Relaxed structures from a DFT study of interstitial H next to interstitial H in HfO2 (P21/c)

They can include metastable forms and reference structures, such as a clean host or a free molecule. Learned potentials proposed many of the starting structures, and made any amorphous part.

A periodic cell (H2Hf48O96, charge +2), relaxed in HSE06:
146
Lattice="-4.2463 10.3485 -5.2284 4.2463 10.3485 5.2284 11.134 -5.1742 -5.2284" pbc="T T T"
Hf 7.768 7.587 -8.989
O 6.271 6.419 -7.937
O 6.672 3.904 -7.723
O 6.713 9.08 -7.721
O 8.521 1.732 -7.027
O 3.403 6.872 -7.042
O 8.462 7.044 -6.897
Hf 5.088 2.78 -6.766
Hf 0.003 7.99 -6.76
Hf 5.096 7.971 -6.765
H 8.083 7.804 -6.423
Hf 7.339 0.217 -6.318
Hf 7.269 5.298 -6.273
Hf 2.201 5.379 -6.316
Hf 2.215 10.557 -6.322
Hf 7.349 10.569 -6.317
O 9.055 4.359 -6.06
O 9.053 -0.868 -6.031
O 3.925 4.284 -6.026
O 9.069 9.433 -6.032
O -1.191 9.485 -6.017
O 3.944 9.475 -6.037
O 10.896 -3.831 -5.34
O 5.767 1.332 -5.346
O 10.893 1.337 -5.339
O 0.641 6.512 -5.345
O 5.728 6.478 -5.322
O 10.885 6.549 -5.336
O 0.648 11.676 -5.338
O 5.789 11.669 -5.341
O 10.895 11.677 -5.341
O 6.246 3.845 -5.116
O 1.128 9.021 -5.119
O 6.256 8.973 -5.121
O 8.072 0.864 -4.425
O 2.935 6.032 -4.419
O 8.072 6.089 -4.425
O -2.187 11.221 -4.361
O 2.966 11.213 -4.432
O 8.087 11.163 -4.397
Hf 9.873 10.224 -4.184
Hf 9.79 -0.201 -4.145
Hf 4.619 4.921 -4.132
Hf 9.793 4.953 -4.14
Hf -0.444 10.142 -4.141
Hf 4.673 10.13 -4.149
Hf 9.803 15.306 -4.139
H 9.059 7.718 -4.034
Hf 6.895 2.363 -3.687
Hf 12.025 2.374 -3.7
Hf 6.729 7.485 -3.68
Hf 1.772 7.554 -3.705
Hf 12.046 7.552 -3.692
Hf 1.8 12.717 -3.723
Hf 6.895 12.714 -3.7
Hf 12.053 12.743 -3.692
O 8.68 8.478 -3.56
O 8.637 -1.725 -3.415
O 3.477 3.43 -3.407
O 8.614 3.464 -3.427
O -1.625 8.642 -3.408
O 3.508 8.622 -3.418
O -1.61 13.799 -3.403
O 3.506 13.794 -3.423
O 8.621 13.79 -3.431
O 5.324 1.243 -2.728
O 10.458 1.251 -2.724
O 0.197 6.445 -2.726
O 5.27 6.394 -2.709
O 10.428 6.442 -2.736
O 0.19 11.631 -2.72
O 5.324 11.584 -2.725
O 10.47 11.618 -2.734
O 5.334 16.772 -2.727
O 5.82 -1.259 -2.507
O 0.674 3.925 -2.502
O 5.798 3.905 -2.504
O 10.93 3.922 -2.505
O 0.683 9.112 -2.504
O 5.817 9.066 -2.508
O 10.871 9.103 -2.521
O 0.737 14.303 -2.52
O 5.811 14.251 -2.503
O 2.502 1.709 -1.796
O 7.646 1.711 -1.816
O 12.774 1.71 -1.802
O 2.501 6.902 -1.806
O 7.618 6.897 -1.825
O 12.751 6.899 -1.814
O 2.5 12.074 -1.811
O 7.632 12.054 -1.821
O 2.531 17.266 -1.822
Hf -0.899 2.808 -1.536
Hf 4.227 2.793 -1.519
Hf 9.363 2.8 -1.529
Hf 9.374 7.935 -1.468
Hf -0.887 7.982 -1.529
Hf 4.208 7.979 -1.506
Hf 4.235 13.143 -1.524
Hf -0.722 13.212 -1.549
Hf 1.332 0.209 -1.076
Hf 1.332 5.398 -1.093
Hf 6.461 5.372 -1.073
Hf 11.598 5.374 -1.084
Hf 1.335 10.566 -1.079
Hf 6.452 10.555 -1.087
Hf 1.389 15.776 -1.097
O 8.195 9.475 -0.868
O 3.048 4.304 -0.803
O 8.183 4.299 -0.803
O 13.316 4.309 -0.804
O 3.042 9.483 -0.797
O 3.073 14.665 -0.81
O 4.889 6.508 -0.109
O 10.02 6.498 -0.107
O 4.879 11.675 -0.11
O 5.365 3.84 0.108
O 10.495 3.837 0.11
O 0.234 3.85 0.106
O 0.219 9.027 0.112
O 5.359 9.021 0.109
O 10.492 9.004 0.111
O 0.28 14.218 0.093
O 5.366 14.184 0.116
O 0.241 19.365 0.118
O 2.071 6.049 0.802
O 7.206 6.044 0.802
O 12.336 6.042 0.803
O 2.064 11.221 0.808
O 7.199 11.211 0.789
O 2.083 16.412 0.797
Hf 8.922 4.95 1.092
Hf 3.793 4.976 1.072
Hf 3.793 10.14 1.093
Hf 8.922 10.139 1.075
Hf 3.807 15.317 1.088
Hf 11.153 7.54 1.535
Hf 6.027 7.555 1.518
Hf 6.004 12.706 1.531
O 2.608 8.637 1.815
O 7.752 8.639 1.795
O 2.605 13.825 1.813
O 4.456 6.443 2.503
O 4.434 11.607 2.506
O 4.93 9.105 2.727
Hf 3.359 7.985 3.687

A periodic cell (H2Hf48O96), relaxed in HSE06:
146
Lattice="-4.2463 10.3485 -5.2284 4.2463 10.3485 5.2284 11.134 -5.1742 -5.2284" pbc="T T T"
Hf 7.775 7.538 -8.938
O 6.197 6.43 -7.957
O 6.683 3.917 -7.724
O 6.69 9.091 -7.729
O 8.526 6.843 -7.084
O 8.524 1.708 -7.047
O 3.399 6.884 -7.045
Hf 5.108 2.801 -6.754
Hf -0.016 7.975 -6.753
Hf 5.119 7.976 -6.755
Hf 7.341 0.213 -6.316
Hf 2.214 5.392 -6.315
Hf 7.333 5.373 -6.31
Hf 2.215 10.56 -6.313
Hf 7.341 10.584 -6.33
O 9.116 9.622 -6.121
O 9.05 -0.883 -6.024
O 3.925 4.294 -6.021
O 9.054 4.287 -6.017
O -1.2 9.466 -6.022
O 3.933 9.468 -6.021
O 10.957 6.449 -5.362
O 10.893 -3.841 -5.344
O 5.767 1.326 -5.345
O 10.893 1.32 -5.346
O 0.642 6.504 -5.343
O 5.768 6.508 -5.338
O 0.646 11.679 -5.346
O 5.759 11.686 -5.339
O 10.904 11.698 -5.334
O 6.237 3.834 -5.114
H 9.035 8.044 -5.133
O 1.117 9.017 -5.113
O 6.263 9.019 -5.114
H 9.245 7.337 -5.045
O 8.082 0.873 -4.432
O 8.047 5.995 -4.389
O 2.959 6.053 -4.43
O -2.165 11.228 -4.445
O 2.96 11.223 -4.431
O 8.085 11.254 -4.445
Hf 9.8 -0.217 -4.143
Hf 9.808 4.925 -4.134
Hf 4.672 4.957 -4.141
Hf -0.452 10.137 -4.144
Hf 4.675 10.133 -4.141
Hf 9.798 10.177 -4.143
Hf 9.793 15.311 -4.141
Hf 6.897 2.365 -3.701
Hf 12.034 2.372 -3.704
Hf 1.774 7.546 -3.7
Hf 6.875 7.547 -3.67
Hf 12.034 7.54 -3.714
Hf 1.778 12.722 -3.704
Hf 6.894 12.727 -3.701
Hf 12.033 12.73 -3.701
O 8.614 -1.707 -3.408
O 8.621 3.44 -3.412
O 3.487 3.469 -3.407
O -1.638 8.646 -3.407
O 3.486 8.639 -3.408
O -1.636 13.798 -3.422
O 3.494 13.815 -3.413
O 8.609 13.822 -3.406
O 8.535 8.75 -3.34
O 10.437 6.447 -2.757
O 5.329 1.257 -2.727
O 10.454 1.257 -2.732
O 0.2 6.431 -2.73
O 5.321 6.43 -2.721
O 0.206 11.611 -2.738
O 5.331 11.603 -2.728
O 10.453 11.614 -2.733
O 5.329 16.781 -2.73
O 5.804 -1.257 -2.497
O 0.676 3.919 -2.499
O 5.806 3.919 -2.5
O 10.924 3.929 -2.503
O 0.678 9.092 -2.501
O 5.789 9.087 -2.492
O 10.92 9.098 -2.507
O 0.686 14.267 -2.503
O 5.805 14.269 -2.497
O 2.521 1.709 -1.819
O 7.643 1.706 -1.814
O 12.743 1.767 -1.81
O 2.512 6.882 -1.813
O 7.643 6.886 -1.812
O 12.763 6.886 -1.824
O 2.528 12.053 -1.826
O 7.647 12.051 -1.82
O 2.517 17.224 -1.815
Hf -0.897 2.802 -1.53
Hf 4.234 2.803 -1.526
Hf 9.357 2.799 -1.523
Hf -0.89 7.971 -1.527
Hf 4.227 7.972 -1.518
Hf 9.354 7.997 -1.526
Hf -0.897 13.143 -1.543
Hf 4.234 13.152 -1.527
Hf 1.335 0.217 -1.087
Hf 1.331 5.384 -1.086
Hf 6.46 5.387 -1.082
Hf 11.581 5.398 -1.09
Hf 1.353 10.555 -1.097
Hf 6.461 10.562 -1.083
Hf 1.326 15.735 -1.084
O 3.049 4.297 -0.794
O 8.174 4.296 -0.799
O 13.301 4.313 -0.799
O 3.059 9.462 -0.788
O 8.162 9.462 -0.762
O 3.042 14.64 -0.795
O 4.886 6.502 -0.107
O 10.012 6.51 -0.121
O 4.894 11.679 -0.116
O 0.234 3.841 0.11
O 5.365 3.843 0.114
O 10.491 3.849 0.113
O 0.243 8.996 0.112
O 5.371 9.014 0.12
O 10.49 9.02 0.115
O 0.224 14.184 0.116
O 5.363 14.193 0.115
O 0.234 19.376 0.119
O 2.074 6.044 0.807
O 7.205 6.053 0.798
O 12.327 6.059 0.793
O 2.104 11.231 0.796
O 7.206 11.234 0.8
O 2.076 16.402 0.798
Hf 3.791 4.955 1.094
Hf 8.921 4.964 1.086
Hf 3.803 10.133 1.091
Hf 8.915 10.132 1.095
Hf 3.791 15.308 1.085
Hf 6.018 7.544 1.533
Hf 11.146 7.55 1.528
Hf 6.02 12.723 1.528
O 2.614 8.641 1.813
O 7.73 8.641 1.83
O 2.606 13.817 1.818
O 4.441 6.431 2.507
O 4.451 11.607 2.502
O 4.926 9.092 2.733
Hf 3.347 7.986 3.703

A periodic cell (H2Hf48O96, charge +2), relaxed in DD-r2SCAN (22% exact exchange):
146
Lattice="-4.2408 10.328 -5.2028 4.2408 10.328 5.2028 11.0645 -5.164 -5.2028" pbc="T T T"
Hf 7.703 7.574 -8.945
O 6.21 6.406 -7.892
O 6.623 3.899 -7.691
O 6.664 9.065 -7.687
O 8.443 1.75 -6.973
O 3.349 6.881 -6.988
O 8.391 7.042 -6.847
Hf 5.046 2.772 -6.73
Hf -0.016 7.971 -6.725
Hf 5.052 7.951 -6.731
H 8.005 7.796 -6.379
Hf 7.282 0.213 -6.286
Hf 2.169 5.366 -6.285
Hf 2.184 10.533 -6.29
Hf 7.291 10.547 -6.285
Hf 7.217 5.287 -6.246
O 9.005 -0.845 -6.02
O 3.903 4.299 -6.015
O 9.008 4.372 -6.05
O 9.019 9.435 -6.016
O -1.19 9.488 -6.005
O 3.923 9.479 -6.025
O 10.821 -3.822 -5.307
O 5.716 1.331 -5.314
O 10.817 1.336 -5.307
O 0.616 6.502 -5.313
O 5.68 6.468 -5.292
O 10.806 6.539 -5.303
O 5.738 11.648 -5.309
O 0.624 11.655 -5.306
O 10.82 11.658 -5.309
O 6.206 3.834 -5.095
O 1.114 9.002 -5.098
O 6.22 8.953 -5.102
O 8.004 0.841 -4.383
O 2.892 5.999 -4.377
O 8.008 6.057 -4.388
O 8.018 11.12 -4.355
O 2.923 11.169 -4.389
O -2.203 11.179 -4.321
Hf 9.809 10.205 -4.159
Hf 9.731 -0.198 -4.123
Hf 4.587 4.915 -4.111
Hf 9.735 4.945 -4.12
Hf -0.454 10.125 -4.119
Hf 4.64 10.114 -4.127
Hf 9.744 15.279 -4.118
H 9.022 7.696 -4.025
Hf 6.848 2.362 -3.669
Hf 11.954 2.372 -3.682
Hf 1.751 7.542 -3.686
Hf 6.687 7.473 -3.66
Hf 11.975 7.541 -3.673
Hf 1.778 12.695 -3.704
Hf 6.849 12.693 -3.681
Hf 11.981 12.72 -3.674
O 8.635 8.45 -3.557
O 8.599 -1.743 -3.416
O 3.466 3.402 -3.409
O 8.576 3.437 -3.428
O -1.612 8.602 -3.411
O 3.496 8.583 -3.42
O 3.494 13.745 -3.425
O 8.584 13.742 -3.432
O -1.602 13.754 -3.402
O 5.283 1.24 -2.708
O 10.392 1.248 -2.705
O 0.181 6.43 -2.707
O 5.232 6.381 -2.69
O 10.362 6.427 -2.717
O 0.176 11.604 -2.702
O 5.283 11.561 -2.706
O 10.404 11.593 -2.714
O 5.292 16.737 -2.707
O 5.79 -1.254 -2.498
O 0.67 3.919 -2.494
O 5.768 3.901 -2.495
O 10.875 3.917 -2.497
O 0.679 9.095 -2.496
O 5.786 9.052 -2.5
O 10.816 9.086 -2.512
O 5.781 14.226 -2.495
O 0.73 14.275 -2.512
O 2.469 1.728 -1.767
O 7.588 1.73 -1.787
O 12.692 1.727 -1.773
O 2.468 6.911 -1.777
O 7.564 6.902 -1.8
O 12.668 6.907 -1.785
O 2.466 12.073 -1.782
O 7.574 12.054 -1.791
O 2.496 17.254 -1.792
Hf -0.898 2.799 -1.526
Hf 4.203 2.784 -1.51
Hf 9.313 2.792 -1.519
Hf 9.324 7.918 -1.46
Hf -0.887 7.963 -1.521
Hf 4.184 7.961 -1.497
Hf 4.211 13.114 -1.516
Hf -0.725 13.183 -1.541
Hf 1.321 0.205 -1.071
Hf 1.32 5.384 -1.087
Hf 6.424 5.359 -1.067
Hf 11.536 5.362 -1.078
Hf 1.322 10.542 -1.074
Hf 6.416 10.531 -1.082
Hf 1.375 15.741 -1.091
O 8.165 9.477 -0.88
O 3.045 4.317 -0.817
O 8.155 4.312 -0.816
O 13.263 4.323 -0.819
O 3.039 9.487 -0.812
O 3.07 14.657 -0.824
O 4.858 6.498 -0.103
O 9.964 6.488 -0.1
O 4.848 11.654 -0.104
O 0.239 3.84 0.101
O 5.345 3.83 0.104
O 10.45 3.828 0.106
O 0.224 9.008 0.107
O 5.338 9.001 0.105
O 10.447 8.986 0.106
O 0.282 14.188 0.09
O 5.346 14.154 0.111
O 0.246 19.325 0.113
O 2.048 6.016 0.818
O 7.157 6.011 0.818
O 12.262 6.009 0.818
O 2.039 11.177 0.823
O 7.151 11.168 0.804
O 2.059 16.357 0.813
Hf 8.882 4.944 1.088
Hf 3.779 4.969 1.069
Hf 3.778 10.123 1.089
Hf 8.882 10.123 1.072
Hf 3.793 15.29 1.083
Hf 6 7.544 1.512
Hf 11.1 7.529 1.528
Hf 5.978 12.685 1.524
O 2.614 8.598 1.788
O 7.734 8.6 1.768
O 2.613 13.775 1.786
O 4.434 6.427 2.496
O 4.413 11.582 2.5
O 4.92 9.088 2.709
Hf 3.355 7.966 3.671

A periodic cell (H2Hf48O96), relaxed in DD-r2SCAN (22% exact exchange):
146
Lattice="-4.2408 10.328 -5.2028 4.2408 10.328 5.2028 11.0645 -5.164 -5.2028" pbc="T T T"
Hf 7.71 7.525 -8.898
O 6.138 6.415 -7.914
O 6.635 3.911 -7.692
O 6.642 9.074 -7.698
O 8.448 1.725 -6.995
O 8.454 6.843 -7.044
O 3.349 6.89 -6.993
Hf 5.066 2.792 -6.721
Hf -0.033 7.955 -6.72
Hf 5.076 7.957 -6.722
Hf 7.285 0.21 -6.287
Hf 2.184 5.378 -6.285
Hf 7.278 5.361 -6.282
Hf 2.186 10.536 -6.283
Hf 7.287 10.559 -6.301
O 9.064 9.611 -6.107
O 9.003 -0.861 -6.014
O 3.903 4.305 -6.01
O 9.005 4.298 -6.004
O -1.196 9.468 -6.013
O 3.912 9.469 -6.01
O 10.818 -3.832 -5.314
O 5.717 1.326 -5.314
O 10.818 1.321 -5.316
O 10.881 6.44 -5.334
O 0.618 6.492 -5.312
O 5.72 6.497 -5.307
O 0.623 11.658 -5.316
O 5.71 11.663 -5.31
O 10.829 11.676 -5.304
O 6.199 3.825 -5.095
H 8.944 8.026 -5.13
O 1.104 8.996 -5.094
O 6.226 8.999 -5.094
H 9.192 7.347 -5.003
O 8.017 0.852 -4.394
O 2.918 6.021 -4.391
O 7.987 5.973 -4.355
O -2.18 11.186 -4.41
O 2.92 11.18 -4.392
O 8.023 11.215 -4.412
Hf 9.742 -0.213 -4.123
Hf 9.749 4.921 -4.116
Hf 4.64 4.951 -4.121
Hf -0.46 10.12 -4.125
Hf 4.643 10.116 -4.121
Hf 9.74 10.158 -4.122
Hf 9.735 15.284 -4.121
Hf 6.852 2.364 -3.684
Hf 11.963 2.371 -3.688
Hf 1.754 7.535 -3.683
Hf 6.831 7.536 -3.651
Hf 11.964 7.528 -3.697
Hf 1.759 12.7 -3.688
Hf 6.849 12.704 -3.685
Hf 11.962 12.708 -3.685
O 8.577 -1.724 -3.41
O 3.475 3.442 -3.409
O 8.583 3.416 -3.413
O -1.625 8.608 -3.41
O 3.474 8.601 -3.411
O -1.624 13.752 -3.426
O 3.482 13.767 -3.415
O 8.572 13.775 -3.407
O 8.487 8.73 -3.322
O 5.29 1.254 -2.708
O 10.389 1.252 -2.714
O 0.185 6.416 -2.713
O 5.282 6.416 -2.703
O 10.37 6.435 -2.74
O 0.192 11.586 -2.721
O 5.292 11.579 -2.711
O 10.389 11.588 -2.715
O 5.29 16.745 -2.712
O 5.776 -1.252 -2.49
O 0.672 3.913 -2.493
O 5.778 3.913 -2.493
O 10.871 3.925 -2.498
O 0.674 9.076 -2.496
O 5.758 9.072 -2.484
O 10.868 9.081 -2.501
O 0.681 14.24 -2.496
O 5.777 14.243 -2.491
O 2.489 1.727 -1.793
O 7.588 1.723 -1.789
O 12.663 1.781 -1.786
O 2.48 6.89 -1.786
O 7.588 6.889 -1.785
O 12.681 6.893 -1.798
O 2.496 12.049 -1.799
O 7.593 12.044 -1.796
O 2.486 17.21 -1.787
Hf -0.895 2.794 -1.523
Hf 4.211 2.795 -1.519
Hf 9.309 2.791 -1.517
Hf -0.889 7.953 -1.521
Hf 4.204 7.953 -1.51
Hf 9.306 7.98 -1.516
Hf -0.893 13.113 -1.54
Hf 4.212 13.123 -1.52
Hf 1.324 0.213 -1.084
Hf 1.32 5.371 -1.082
Hf 6.424 5.372 -1.077
Hf 11.52 5.384 -1.086
Hf 1.341 10.531 -1.093
Hf 6.425 10.537 -1.077
Hf 1.315 15.7 -1.08
O 3.047 4.31 -0.81
O 8.147 4.306 -0.812
O 13.248 4.323 -0.814
O 3.057 9.465 -0.804
O 8.132 9.461 -0.767
O 3.039 14.631 -0.809
O 4.856 6.491 -0.102
O 9.958 6.499 -0.115
O 4.864 11.658 -0.111
O 0.24 3.833 0.103
O 5.346 3.834 0.108
O 10.448 3.839 0.106
O 0.249 8.978 0.105
O 5.352 8.994 0.115
O 10.446 9.001 0.109
O 0.227 14.153 0.109
O 5.344 14.163 0.108
O 0.24 19.335 0.112
O 2.052 6.013 0.819
O 7.159 6.02 0.812
O 12.255 6.026 0.806
O 2.081 11.187 0.811
O 7.159 11.192 0.815
O 2.054 16.348 0.812
Hf 3.777 4.949 1.087
Hf 8.883 4.957 1.08
Hf 3.79 10.116 1.085
Hf 8.877 10.115 1.092
Hf 3.778 15.282 1.08
Hf 5.992 7.532 1.526
Hf 11.096 7.538 1.52
Hf 5.994 12.702 1.52
O 2.622 8.602 1.784
O 7.712 8.603 1.804
O 2.613 13.769 1.79
O 4.421 6.416 2.499
O 4.431 11.582 2.494
O 4.916 9.076 2.714
Hf 3.343 7.966 3.684

A periodic cell (H2Hf48O96, charge +2), relaxed in r2SCAN:
146
Lattice="-4.2421 10.3633 -5.2226 4.2421 10.3633 5.2226 11.0983 -5.1817 -5.2226" pbc="T T T"
Hf 7.733 7.595 -8.979
O 6.234 6.427 -7.925
O 6.654 3.912 -7.718
O 6.694 9.097 -7.716
O 8.476 1.756 -6.997
O 3.369 6.904 -7.013
O 8.424 7.065 -6.873
Hf 5.069 2.786 -6.755
Hf 5.074 7.984 -6.756
Hf -0.003 8.004 -6.749
H 8.033 7.827 -6.405
Hf 7.308 0.218 -6.311
Hf 7.241 5.308 -6.271
Hf 2.182 5.389 -6.311
Hf 2.197 10.574 -6.316
Hf 7.317 10.587 -6.311
O 9.037 4.387 -6.075
O 9.033 -0.848 -6.045
O 3.918 4.313 -6.04
O -1.185 9.52 -6.03
O 3.938 9.511 -6.05
O 9.05 9.471 -6.044
O 10.85 -3.834 -5.33
O 5.735 1.337 -5.336
O 10.847 1.341 -5.33
O 0.622 6.525 -5.335
O 5.696 6.491 -5.315
O 10.838 6.562 -5.324
O 0.63 11.695 -5.329
O 5.757 11.689 -5.331
O 10.85 11.698 -5.331
O 6.232 3.847 -5.113
O 1.128 9.032 -5.115
O 6.245 8.983 -5.12
O 8.032 0.844 -4.398
O 2.907 6.02 -4.392
O 8.032 6.075 -4.4
O 2.939 11.208 -4.405
O 8.045 11.158 -4.369
O -2.199 11.218 -4.337
Hf 9.842 10.238 -4.173
Hf 9.762 -0.203 -4.137
Hf 4.605 4.927 -4.126
Hf 9.765 4.958 -4.133
Hf 4.659 10.143 -4.142
Hf -0.447 10.156 -4.133
Hf 9.775 15.327 -4.133
H 9.049 7.718 -4.039
Hf 6.868 2.365 -3.685
Hf 11.985 2.376 -3.698
Hf 6.704 7.494 -3.677
Hf 1.759 7.564 -3.702
Hf 12.008 7.561 -3.688
Hf 1.786 12.733 -3.719
Hf 6.869 12.732 -3.697
Hf 12.013 12.759 -3.689
O 8.658 8.48 -3.571
O 8.622 -1.749 -3.432
O 3.477 3.414 -3.424
O 8.599 3.448 -3.444
O -1.612 8.632 -3.425
O 3.507 8.614 -3.434
O -1.602 13.801 -3.417
O 3.505 13.793 -3.439
O 8.607 13.79 -3.447
O 5.296 1.243 -2.72
O 10.417 1.251 -2.717
O 5.244 6.401 -2.702
O 10.389 6.448 -2.728
O 0.182 6.452 -2.719
O 0.176 11.644 -2.713
O 5.297 11.599 -2.719
O 10.428 11.633 -2.726
O 5.305 16.794 -2.72
O 5.81 -1.258 -2.506
O 0.679 3.933 -2.502
O 5.789 3.914 -2.503
O 10.907 3.93 -2.504
O 0.687 9.128 -2.503
O 5.808 9.083 -2.508
O 10.849 9.118 -2.519
O 0.74 14.325 -2.519
O 5.802 14.275 -2.502
O 2.48 1.733 -1.773
O 7.611 1.735 -1.792
O 12.725 1.733 -1.778
O 2.479 6.934 -1.782
O 7.586 6.925 -1.805
O 12.703 6.931 -1.79
O 2.477 12.113 -1.787
O 7.596 12.094 -1.796
O 2.507 17.313 -1.797
Hf -0.895 2.814 -1.53
Hf 4.217 2.799 -1.514
Hf 9.339 2.806 -1.524
Hf -0.885 7.995 -1.524
Hf 4.198 7.993 -1.502
Hf 9.349 7.95 -1.465
Hf -0.72 13.233 -1.544
Hf 4.225 13.163 -1.52
Hf 1.324 0.211 -1.076
Hf 1.324 5.408 -1.093
Hf 6.439 5.382 -1.074
Hf 11.562 5.385 -1.084
Hf 1.325 10.583 -1.079
Hf 6.431 10.571 -1.088
Hf 1.379 15.8 -1.096
O 8.183 9.509 -0.885
O 3.052 4.332 -0.822
O 8.172 4.326 -0.821
O 13.293 4.338 -0.824
O 3.045 9.519 -0.817
O 3.077 14.707 -0.829
O 4.865 6.521 -0.105
O 9.983 6.51 -0.102
O 4.856 11.694 -0.107
O 5.361 3.843 0.107
O 10.477 3.84 0.108
O 0.243 3.853 0.103
O 0.227 9.038 0.11
O 5.354 9.031 0.107
O 10.474 9.016 0.109
O 0.288 14.236 0.094
O 5.362 14.202 0.113
O 0.249 19.39 0.115
O 2.054 6.037 0.823
O 7.174 6.032 0.823
O 12.291 6.03 0.823
O 2.046 11.216 0.828
O 7.169 11.207 0.808
O 2.066 16.414 0.818
Hf 3.787 4.981 1.075
Hf 8.902 4.956 1.094
Hf 3.787 10.153 1.094
Hf 8.902 10.153 1.078
Hf 3.802 15.338 1.089
Hf 11.121 7.55 1.532
Hf 6.01 7.565 1.515
Hf 5.987 12.723 1.527
O 2.616 8.628 1.793
O 7.746 8.63 1.774
O 2.615 13.823 1.791
O 4.437 6.449 2.504
O 4.416 11.621 2.507
O 4.93 9.12 2.722
Hf 3.358 7.998 3.686

A periodic cell (H2Hf48O96), relaxed in r2SCAN:
146
Lattice="-4.2421 10.3633 -5.2226 4.2421 10.3633 5.2226 11.0983 -5.1817 -5.2226" pbc="T T T"
Hf 7.74 7.545 -8.935
O 6.16 6.436 -7.947
O 6.666 3.925 -7.719
O 6.674 9.105 -7.724
O 8.486 6.863 -7.072
O 8.481 1.731 -7.02
O 3.37 6.914 -7.018
Hf 5.089 2.806 -6.745
Hf -0.021 7.987 -6.744
Hf 5.1 7.99 -6.746
Hf 7.311 0.216 -6.312
Hf 2.198 5.402 -6.311
Hf 7.302 5.383 -6.308
Hf 2.199 10.578 -6.309
Hf 7.312 10.6 -6.327
O 9.094 9.647 -6.134
O 9.031 -0.864 -6.038
O 3.92 4.32 -6.035
O 9.033 4.313 -6.029
O -1.191 9.5 -6.038
O 3.929 9.502 -6.035
O 10.915 6.46 -5.356
O 10.847 -3.844 -5.337
O 5.736 1.331 -5.337
O 10.848 1.326 -5.338
O 0.624 6.515 -5.334
O 5.738 6.52 -5.33
O 0.629 11.698 -5.338
O 5.728 11.705 -5.332
O 10.859 11.717 -5.327
O 6.225 3.838 -5.111
H 8.985 8.057 -5.141
O 1.118 9.027 -5.111
O 6.252 9.029 -5.111
H 9.208 7.36 -5.036
O 8.044 0.855 -4.408
O 2.934 6.042 -4.406
O 8.014 5.995 -4.37
O -2.176 11.225 -4.426
O 2.935 11.219 -4.406
O 8.049 11.253 -4.426
Hf 9.773 -0.219 -4.137
Hf 9.781 4.933 -4.13
Hf 4.658 4.963 -4.135
Hf 4.661 10.146 -4.135
Hf -0.453 10.15 -4.139
Hf 9.771 10.189 -4.136
Hf 9.765 15.331 -4.135
Hf 6.872 2.367 -3.7
Hf 11.995 2.374 -3.703
Hf 11.997 7.549 -3.713
Hf 1.762 7.556 -3.699
Hf 6.851 7.558 -3.666
Hf 1.766 12.739 -3.703
Hf 6.868 12.742 -3.701
Hf 11.994 12.747 -3.701
O 8.601 -1.729 -3.425
O 8.606 3.429 -3.428
O 3.487 3.455 -3.425
O -1.625 8.638 -3.425
O 3.486 8.631 -3.425
O -1.625 13.799 -3.439
O 3.493 13.815 -3.43
O 8.595 13.822 -3.422
O 8.511 8.76 -3.338
O 10.396 6.457 -2.753
O 5.303 1.258 -2.721
O 10.414 1.256 -2.727
O 0.186 6.438 -2.725
O 5.295 6.437 -2.716
O 0.193 11.625 -2.734
O 5.304 11.618 -2.724
O 10.413 11.628 -2.728
O 5.303 16.802 -2.725
O 5.797 -1.256 -2.497
O 0.681 3.928 -2.501
O 5.798 3.928 -2.5
O 10.904 3.939 -2.505
O 0.683 9.108 -2.503
O 5.779 9.104 -2.491
O 10.9 9.114 -2.507
O 0.69 14.288 -2.502
O 5.797 14.293 -2.499
O 2.5 1.733 -1.798
O 7.61 1.729 -1.793
O 12.696 1.788 -1.79
O 2.491 6.913 -1.791
O 7.611 6.913 -1.791
O 12.715 6.917 -1.803
O 2.507 12.09 -1.804
O 7.615 12.085 -1.8
O 2.496 17.268 -1.792
Hf -0.893 2.809 -1.527
Hf 4.224 2.809 -1.523
Hf 9.335 2.806 -1.521
Hf -0.887 7.985 -1.524
Hf 4.218 7.985 -1.514
Hf 9.332 8.012 -1.52
Hf -0.895 13.161 -1.542
Hf 4.225 13.173 -1.524
Hf 1.327 0.219 -1.09
Hf 1.323 5.394 -1.088
Hf 6.439 5.396 -1.083
Hf 11.547 5.408 -1.092
Hf 1.346 10.572 -1.1
Hf 6.44 10.579 -1.083
Hf 1.317 15.758 -1.085
O 3.053 4.324 -0.814
O 8.164 4.321 -0.817
O 13.278 4.339 -0.819
O 3.064 9.497 -0.808
O 8.15 9.494 -0.773
O 3.046 14.681 -0.814
O 4.864 6.513 -0.105
O 9.977 6.522 -0.118
O 4.872 11.699 -0.113
O 0.244 3.845 0.105
O 5.362 3.846 0.111
O 10.475 3.852 0.109
O 0.253 9.008 0.107
O 5.368 9.024 0.118
O 10.473 9.031 0.112
O 0.23 14.201 0.113
O 5.36 14.211 0.111
O 0.244 19.401 0.115
O 2.057 6.034 0.824
O 7.176 6.041 0.817
O 12.284 6.047 0.811
O 2.087 11.225 0.816
O 7.176 11.23 0.82
O 2.059 16.404 0.818
Hf 3.786 4.961 1.094
Hf 8.904 4.969 1.086
Hf 3.799 10.146 1.092
Hf 8.897 10.145 1.098
Hf 3.786 15.329 1.085
Hf 6.001 7.552 1.53
Hf 11.117 7.559 1.524
Hf 6.004 12.741 1.524
O 2.623 8.631 1.789
O 7.725 8.632 1.809
O 2.615 13.816 1.795
O 4.424 6.437 2.506
O 4.434 11.622 2.501
O 4.927 9.107 2.727
Hf 3.346 7.999 3.7
